Relaxed structures: CdHg4Se3STe

Biaxial strain was applied to CdHg4Se3STe in the (010) plane. Positive strain is tensile. Indices refer to the conventional cell of the ordered crystal (C2221). On the tetragonal axes of the simpler crystal in which Se and S aren't told apart, (010) is of the type {001}. The atoms and the rest of the lattice relaxed, so that the only stress is the imposed one.

CdHg4Se3STe (C2221), relaxed in HSE06:
{"group": "C222_1", "cell": {"a": 6.212, "b": 30.82, "c": 6.212}, "sites": [["Cd", "4a", 0.2487, 0, 0.5], ["Hg", "8c", 0.2354, 0.3062, 0.9849], ["Hg", "8c", 0.2497, 0.4014, 0.4993], ["S", "4b", 0, 0.3557, 0.75], ["Se", "4b", 0, 0.0491, 0.25], ["Se", "4b", 0, 0.1478, 0.75], ["Se", "4b", 0, 0.4512, 0.25], ["Te", "4b", 0, 0.2501, 0.25]]}

CdHg4Se3STe (C2221), relaxed in HSEsol:
{"group": "C222_1", "cell": {"a": 6.135, "b": 30.41, "c": 6.135}, "sites": [["Cd", "4a", 0.2486, 0.5, 0], ["Hg", "8c", 0.2357, 0.1936, 0.5149], ["Hg", "8c", 0.2492, 0.0986, 0.0003], ["S", "4b", 0, 0.1442, 0.75], ["Se", "4b", 0, 0.0487, 0.25], ["Se", "4b", 0, 0.3522, 0.75], ["Se", "4b", 0, 0.4509, 0.25], ["Te", "4b", 0, 0.2499, 0.25]]}

CdHg4Se3STe (C2221), -2% biaxial strain in the (010) plane, relaxed in r2SCAN:
{"group": "C222_1", "cell": {"a": 6.097, "b": 31.699, "c": 6.097}, "sites": [["Cd", "4a", 0.2496, 0.5, 0], ["Hg", "8c", 0.2326, 0.1935, 0.5178], ["Hg", "8c", 0.2478, 0.4016, 0.5026], ["S", "4b", 0, 0.1437, 0.75], ["Se", "4b", 0, 0.0486, 0.25], ["Se", "4b", 0, 0.3517, 0.75], ["Se", "4b", 0, 0.4513, 0.25], ["Te", "4b", 0, 0.25, 0.25]]}

CdHg4Se3STe (C2221), -2% biaxial strain in the (010) plane, relaxed in PBEsol:
{"group": "C222_1", "cell": {"a": 6.042, "b": 31.442, "c": 6.042}, "sites": [["Cd", "4a", 0.2485, 0, 0.5], ["Hg", "8c", 0.2357, 0.3065, 0.9849], ["Hg", "8c", 0.2486, 0.4015, 0.5002], ["S", "4b", 0, 0.3556, 0.75], ["Se", "4b", 0, 0.0489, 0.25], ["Se", "4b", 0, 0.1477, 0.75], ["Se", "4b", 0, 0.4514, 0.25], ["Te", "4b", 0, 0.2501, 0.25]]}

CdHg4Se3STe (C2221), -2% biaxial strain in the (010) plane, relaxed in HSE06:
{"group": "C222_1", "cell": {"a": 6.087, "b": 31.705, "c": 6.087}, "sites": [["Cd", "4a", 0.2482, 0, 0.5], ["Hg", "8c", 0.2365, 0.3061, 0.9858], ["Hg", "8c", 0.2484, 0.4013, 0.5002], ["S", "4b", 0, 0.3552, 0.75], ["Se", "4b", 0, 0.0492, 0.25], ["Se", "4b", 0, 0.1476, 0.75], ["Se", "4b", 0, 0.4512, 0.25], ["Te", "4b", 0, 0.2501, 0.25]]}

CdHg4Se3STe (C2221), -2% biaxial strain in the (010) plane, relaxed in HSEsol:
{"group": "C222_1", "cell": {"a": 6.012, "b": 31.322, "c": 6.012}, "sites": [["Cd", "4a", 0.2485, 0.5, 0], ["Hg", "8c", 0.2368, 0.1937, 0.514], ["Hg", "8c", 0.2481, 0.0987, 0.9992], ["S", "4b", 0, 0.1448, 0.75], ["Se", "4b", 0, 0.0488, 0.25], ["Se", "4b", 0, 0.3524, 0.75], ["Se", "4b", 0, 0.4508, 0.25], ["Te", "4b", 0, 0.2499, 0.25]]}

CdHg4Se3STe (C2221), -1% biaxial strain in the (010) plane, relaxed in r2SCAN:
{"group": "C222_1", "cell": {"a": 6.159, "b": 31.244, "c": 6.159}, "sites": [["Cd", "4a", 0.2498, 0.5, 0], ["Hg", "8c", 0.2323, 0.1934, 0.518], ["Hg", "8c", 0.2473, 0.4016, 0.5029], ["S", "4b", 0, 0.1435, 0.75], ["Se", "4b", 0, 0.0486, 0.25], ["Se", "4b", 0, 0.3516, 0.75], ["Se", "4b", 0, 0.4513, 0.25], ["Te", "4b", 0, 0.25, 0.25]]}

CdHg4Se3STe (C2221), -1% biaxial strain in the (010) plane, relaxed in PBEsol:
{"group": "C222_1", "cell": {"a": 6.104, "b": 30.996, "c": 6.104}, "sites": [["Cd", "4a", 0.2484, 0, 0.5], ["Hg", "8c", 0.2357, 0.3066, 0.9851], ["Hg", "8c", 0.2486, 0.4015, 0.5001], ["S", "4b", 0, 0.3558, 0.75], ["Se", "4b", 0, 0.0489, 0.25], ["Se", "4b", 0, 0.1477, 0.75], ["Se", "4b", 0, 0.4515, 0.25], ["Te", "4b", 0, 0.2501, 0.25]]}

CdHg4Se3STe (C2221), -1% biaxial strain in the (010) plane, relaxed in HSE06:
{"group": "C222_1", "cell": {"a": 6.149, "b": 31.26, "c": 6.149}, "sites": [["Cd", "4a", 0.2486, 0, 0.5], ["Hg", "8c", 0.2356, 0.3061, 0.985], ["Hg", "8c", 0.2493, 0.4013, 0.4995], ["S", "4b", 0, 0.3555, 0.75], ["Se", "4b", 0, 0.0491, 0.25], ["Se", "4b", 0, 0.1478, 0.75], ["Se", "4b", 0, 0.4512, 0.25], ["Te", "4b", 0, 0.2501, 0.25]]}

CdHg4Se3STe (C2221), -1% biaxial strain in the (010) plane, relaxed in HSEsol:
{"group": "C222_1", "cell": {"a": 6.074, "b": 30.873, "c": 6.074}, "sites": [["Cd", "4a", 0.2483, 0.5, 0], ["Hg", "8c", 0.2365, 0.1937, 0.5142], ["Hg", "8c", 0.2483, 0.0986, 0.9996], ["S", "4b", 0, 0.1446, 0.75], ["Se", "4b", 0, 0.0487, 0.25], ["Se", "4b", 0, 0.3524, 0.75], ["Se", "4b", 0, 0.4508, 0.25], ["Te", "4b", 0, 0.2499, 0.25]]}

CdHg4Se3STe (C2221), +1% biaxial strain in the (010) plane, relaxed in r2SCAN:
{"group": "C222_1", "cell": {"a": 6.284, "b": 30.315, "c": 6.284}, "sites": [["Cd", "4a", 0.2498, 0.5, 0], ["Hg", "8c", 0.2322, 0.1932, 0.5182], ["Hg", "8c", 0.2469, 0.4018, 0.5034], ["S", "4b", 0, 0.1429, 0.75], ["Se", "4b", 0, 0.0485, 0.25], ["Se", "4b", 0, 0.3516, 0.75], ["Se", "4b", 0, 0.4514, 0.25], ["Te", "4b", 0, 0.25, 0.25]]}

CdHg4Se3STe (C2221), +1% biaxial strain in the (010) plane, relaxed in PBEsol:
{"group": "C222_1", "cell": {"a": 6.227, "b": 30.088, "c": 6.227}, "sites": [["Cd", "4a", 0.2486, 0, 0.5], ["Hg", "8c", 0.2356, 0.3068, 0.9851], ["Hg", "8c", 0.249, 0.4017, 0.4998], ["S", "4b", 0, 0.3562, 0.75], ["Se", "4b", 0, 0.0488, 0.25], ["Se", "4b", 0, 0.1477, 0.75], ["Se", "4b", 0, 0.4516, 0.25], ["Te", "4b", 0, 0.2501, 0.25]]}

CdHg4Se3STe (C2221), +1% biaxial strain in the (010) plane, relaxed in HSE06:
{"group": "C222_1", "cell": {"a": 6.273, "b": 30.382, "c": 6.274}, "sites": [["Cd", "4a", 0.2489, 0, 0.5], ["Hg", "8c", 0.2353, 0.3063, 0.9848], ["Hg", "8c", 0.25, 0.0985, 0.9991], ["S", "4b", 0, 0.3559, 0.75], ["Se", "4b", 0, 0.0491, 0.25], ["Se", "4b", 0, 0.1478, 0.75], ["Se", "4b", 0, 0.4512, 0.25], ["Te", "4b", 0, 0.2501, 0.25]]}

CdHg4Se3STe (C2221), +1% biaxial strain in the (010) plane, relaxed in HSEsol:
{"group": "C222_1", "cell": {"a": 6.196, "b": 29.953, "c": 6.196}, "sites": [["Cd", "4a", 0.2487, 0.5, 0], ["Hg", "8c", 0.2355, 0.1935, 0.515], ["Hg", "8c", 0.2495, 0.0986, 0.0005], ["S", "4b", 0, 0.144, 0.75], ["Se", "4b", 0, 0.0487, 0.25], ["Se", "4b", 0, 0.3522, 0.75], ["Se", "4b", 0, 0.4509, 0.25], ["Te", "4b", 0, 0.2499, 0.25]]}

CdHg4Se3STe (C2221), +2% biaxial strain in the (010) plane, relaxed in r2SCAN:
{"group": "C222_1", "cell": {"a": 6.346, "b": 29.812, "c": 6.346}, "sites": [["Cd", "4a", 0.2499, 0.5, 0], ["Hg", "8c", 0.232, 0.1931, 0.5183], ["Hg", "8c", 0.2468, 0.4018, 0.5035], ["S", "4b", 0, 0.1426, 0.75], ["Se", "4b", 0, 0.0484, 0.25], ["Se", "4b", 0, 0.3517, 0.75], ["Se", "4b", 0, 0.4515, 0.25], ["Te", "4b", 0, 0.25, 0.25]]}

CdHg4Se3STe (C2221), +2% biaxial strain in the (010) plane, relaxed in PBEsol:
{"group": "C222_1", "cell": {"a": 6.288, "b": 29.596, "c": 6.289}, "sites": [["Cd", "4a", 0.2486, 0, 0.5], ["Hg", "8c", 0.2356, 0.3069, 0.9851], ["Hg", "8c", 0.2492, 0.4017, 0.4997], ["S", "4b", 0, 0.3564, 0.75], ["Se", "4b", 0, 0.0488, 0.25], ["Se", "4b", 0, 0.1476, 0.75], ["Se", "4b", 0, 0.4516, 0.25], ["Te", "4b", 0, 0.2501, 0.25]]}

CdHg4Se3STe (C2221), +2% biaxial strain in the (010) plane, relaxed in HSE06:
{"group": "C222_1", "cell": {"a": 6.335, "b": 29.951, "c": 6.336}, "sites": [["Cd", "4a", 0.2491, 0, 0.5], ["Hg", "8c", 0.2349, 0.3065, 0.9845], ["Hg", "8c", 0.2494, 0.0984, 0.9987], ["S", "4b", 0, 0.3562, 0.75], ["Se", "4b", 0, 0.049, 0.25], ["Se", "4b", 0, 0.1478, 0.75], ["Se", "4b", 0, 0.4513, 0.25], ["Te", "4b", 0, 0.2501, 0.25]]}

CdHg4Se3STe (C2221), +2% biaxial strain in the (010) plane, relaxed in HSEsol:
{"group": "C222_1", "cell": {"a": 6.258, "b": 29.513, "c": 6.258}, "sites": [["Cd", "4a", 0.2488, 0.5, 0], ["Hg", "8c", 0.2354, 0.1934, 0.5151], ["Hg", "8c", 0.2499, 0.0984, 0.0008], ["S", "4b", 0, 0.1437, 0.75], ["Se", "4b", 0, 0.0487, 0.25], ["Se", "4b", 0, 0.3522, 0.75], ["Se", "4b", 0, 0.451, 0.25], ["Te", "4b", 0, 0.2499, 0.25]]}

CdHg4Se3STe (C2221), +2% biaxial strain in the (010) plane, other dimensions held, relaxed in r2SCAN:
{"group": "C222_1", "cell": {"a": 6.346, "b": 30.785, "c": 6.346}, "sites": [["Cd", "4a", 0.249, 0.5, 0], ["Hg", "8c", 0.2351, 0.1933, 0.5153], ["Hg", "8c", 0.2498, 0.4018, 0.501], ["S", "4b", 0, 0.1439, 0.75], ["Se", "4b", 0, 0.0484, 0.25], ["Se", "4b", 0, 0.3525, 0.75], ["Se", "4b", 0, 0.4513, 0.25], ["Te", "4b", 0, 0.25, 0.25]]}

CdHg4Se3STe (C2221), +2% biaxial strain in the (010) plane, other dimensions held, relaxed in PBEsol:
{"group": "C222_1", "cell": {"a": 6.288, "b": 30.547, "c": 6.289}, "sites": [["Cd", "4a", 0.2482, 0, 0.5], ["Hg", "8c", 0.2377, 0.3067, 0.9871], ["Hg", "8c", 0.2473, 0.4017, 0.5015], ["S", "4b", 0, 0.3555, 0.75], ["Se", "4b", 0, 0.0489, 0.25], ["Se", "4b", 0, 0.1471, 0.75], ["Se", "4b", 0, 0.4516, 0.25], ["Te", "4b", 0, 0.2501, 0.25]]}

CdHg4Se3STe (C2221), +2% biaxial strain in the (010) plane, other dimensions held, relaxed in HSE06:
{"group": "C222_1", "cell": {"a": 6.335, "b": 30.823, "c": 6.336}, "sites": [["Cd", "4a", 0.2486, 0, 0.5], ["Hg", "8c", 0.2367, 0.3062, 0.9865], ["Hg", "8c", 0.2488, 0.4015, 0.5003], ["S", "4b", 0, 0.3554, 0.75], ["Se", "4b", 0, 0.0491, 0.25], ["Se", "4b", 0, 0.1473, 0.75], ["Se", "4b", 0, 0.4512, 0.25], ["Te", "4b", 0, 0.25, 0.25]]}

CdHg4Se3STe (C2221), +2% biaxial strain in the (010) plane, other dimensions held, relaxed in HSEsol:
{"group": "C222_1", "cell": {"a": 6.258, "b": 30.407, "c": 6.258}, "sites": [["Cd", "4a", 0.2482, 0.5, 0], ["Hg", "8c", 0.2381, 0.1936, 0.5124], ["Hg", "8c", 0.2473, 0.0985, 0.9985], ["S", "4b", 0, 0.1447, 0.75], ["Se", "4b", 0, 0.0487, 0.25], ["Se", "4b", 0, 0.3529, 0.75], ["Se", "4b", 0, 0.4508, 0.25], ["Te", "4b", 0, 0.2499, 0.25]]}
